Relaxed structures from a DFT study of the aqueous cleavage of the Si-O bond of Si(OSiH3)2(OH)-OSiH3 (a cluster model of SiO2) by acid hydrolysis with H3O⁺; 3 further explicit waters

They can include metastable forms and fragments. Learned potentials proposed many of the starting structures.

The reactants' complex (19 H, 8 O and 4 Si atoms, charge +1, singlet), relaxed in B3LYP-D4 in a continuum of water:
31
pbc="F F F"
O -0.579 1.634 -0.84
Si 0.584 0.549 -0.573
O 0.105 -0.929 -1.089
Si 0.741 -2.471 -1.154
O 1.913 1.005 -1.365
Si 3.172 0.781 -2.405
O 0.938 0.416 1.023
Si 2.124 0.979 2.055
O -2.487 2.174 1.031
O -0.949 -1.308 2.297
O -2.723 -1.094 -1.336
O -3.018 -0.396 1.107
H -1.263 1.837 -0.156
H 0.227 -3.244 -0.001
H 2.218 -2.382 -1.095
H 0.302 -3.082 -2.425
H 4.39 0.469 -1.623
H 2.859 -0.34 -3.323
H 3.367 2.031 -3.173
H 3.427 0.392 1.67
H 1.738 0.545 3.414
H 2.187 2.456 1.974
H -3.206 2.757 0.735
H -2.161 2.56 1.861
H -1.759 -0.967 -1.45
H -0.22 -0.777 1.913
H -0.751 -2.227 2.052
H -2.881 0.603 1.127
H -3.143 -0.483 -1.963
H -2.205 -0.807 1.595
H -2.947 -0.677 0.117

The products' complex (19 H, 8 O and 4 Si atoms, charge +1, singlet), relaxed in B3LYP-D4 in a continuum of water:
31
pbc="F F F"
O 2.038 1.92 0.161
Si 0.732 1.278 -0.555
O 0.78 1.717 -2.106
Si 0.386 1.427 -3.683
O 0.651 -0.33 -0.394
Si 1.426 -1.759 -0.105
O -2.483 -1.713 -0.048
Si -2.244 -1.563 -1.7
O 0.116 -0.691 3.086
O -0.671 1.796 0.151
O -1.856 0.09 1.726
O 2.138 1.161 2.769
H 2.153 1.712 1.122
H 0.348 -0.034 -3.926
H 1.419 2.06 -4.532
H -0.941 2.018 -3.972
H 2.529 -1.539 0.86
H 0.446 -2.716 0.446
H 1.976 -2.277 -1.38
H -1.027 -2.292 -2.122
H -2.106 -0.114 -1.936
H -3.42 -2.106 -2.419
H -2.682 -2.586 0.328
H -0.073 -0.773 4.034
H 0.845 -0.026 3.012
H -0.849 2.745 0.239
H -1.468 0.823 1.151
H -2.115 -0.647 1.083
H -1.064 -0.254 2.319
H 2.994 0.768 3.009
H 2.025 1.905 3.383

An intermediate (19 H, 8 O and 4 Si atoms, charge +1, singlet), relaxed in B3LYP-D4 in a continuum of water:
31
pbc="F F F"
O -0.37 -0.38 1.505
Si 0.44 -0.429 0.017
O 1.362 0.868 -0.42
Si 2.977 1.192 -0.303
O -0.051 -1.529 -1.105
Si -0.721 -1.683 -2.598
O 1.72 -1.376 0.632
Si 2.365 -2.819 0.205
O -3.461 -0.221 -0.032
O -1.105 3.21 0.514
O -1.054 0.687 -0.607
O -1.595 1.592 2.449
H -1.422 2.334 1.766
H 3.783 0.186 -1.035
H 3.186 2.523 -0.92
H 3.411 1.239 1.114
H -2.198 -1.568 -2.525
H -0.191 -0.645 -3.516
H -0.361 -3.026 -3.108
H 2.795 -2.834 -1.217
H 3.556 -3.05 1.061
H 1.406 -3.933 0.419
H -3.761 -0.81 -0.743
H 0.082 -0.894 2.194
H -3.435 -0.783 0.759
H -1.088 0.741 2.091
H -1.797 3.841 0.253
H -1.974 0.351 -0.385
H -1.023 1.634 -0.335
H -1.197 1.858 3.298
H -0.282 3.724 0.573

An intermediate (19 H, 8 O and 4 Si atoms, charge +1, singlet), relaxed in B3LYP-D4 in a continuum of water:
31
pbc="F F F"
O -1.193 1.752 0.573
Si -0.396 0.425 0.02
O -0.036 0.235 -1.56
Si 1.193 -0.115 -2.599
O 0.205 -0.679 1.072
Si -0.005 -2.165 1.756
O 1.3 1.348 0.297
Si 2.533 0.84 1.344
O -1.99 -0.388 -0.222
O -3.71 -0.544 1.698
O 1.543 3.499 -1.049
O -2.089 -2.515 -1.687
H -0.653 2.468 0.937
H 0.602 -0.761 -3.792
H 2.159 -1.034 -1.951
H 1.888 1.132 -2.999
H -1.199 -2.153 2.635
H 1.208 -2.456 2.552
H -0.178 -3.188 0.697
H 2.03 0.796 2.73
H 3.054 -0.469 0.908
H 3.576 1.881 1.207
H 1.433 2.226 -0.224
H -2.669 -0.437 0.532
H -2.039 -1.216 -0.809
H -3.285 -0.906 2.494
H -4.052 0.323 1.969
H 2.039 4.195 -0.588
H 2.041 3.329 -1.866
H -1.956 -2.321 -2.629
H -1.354 -3.102 -1.446
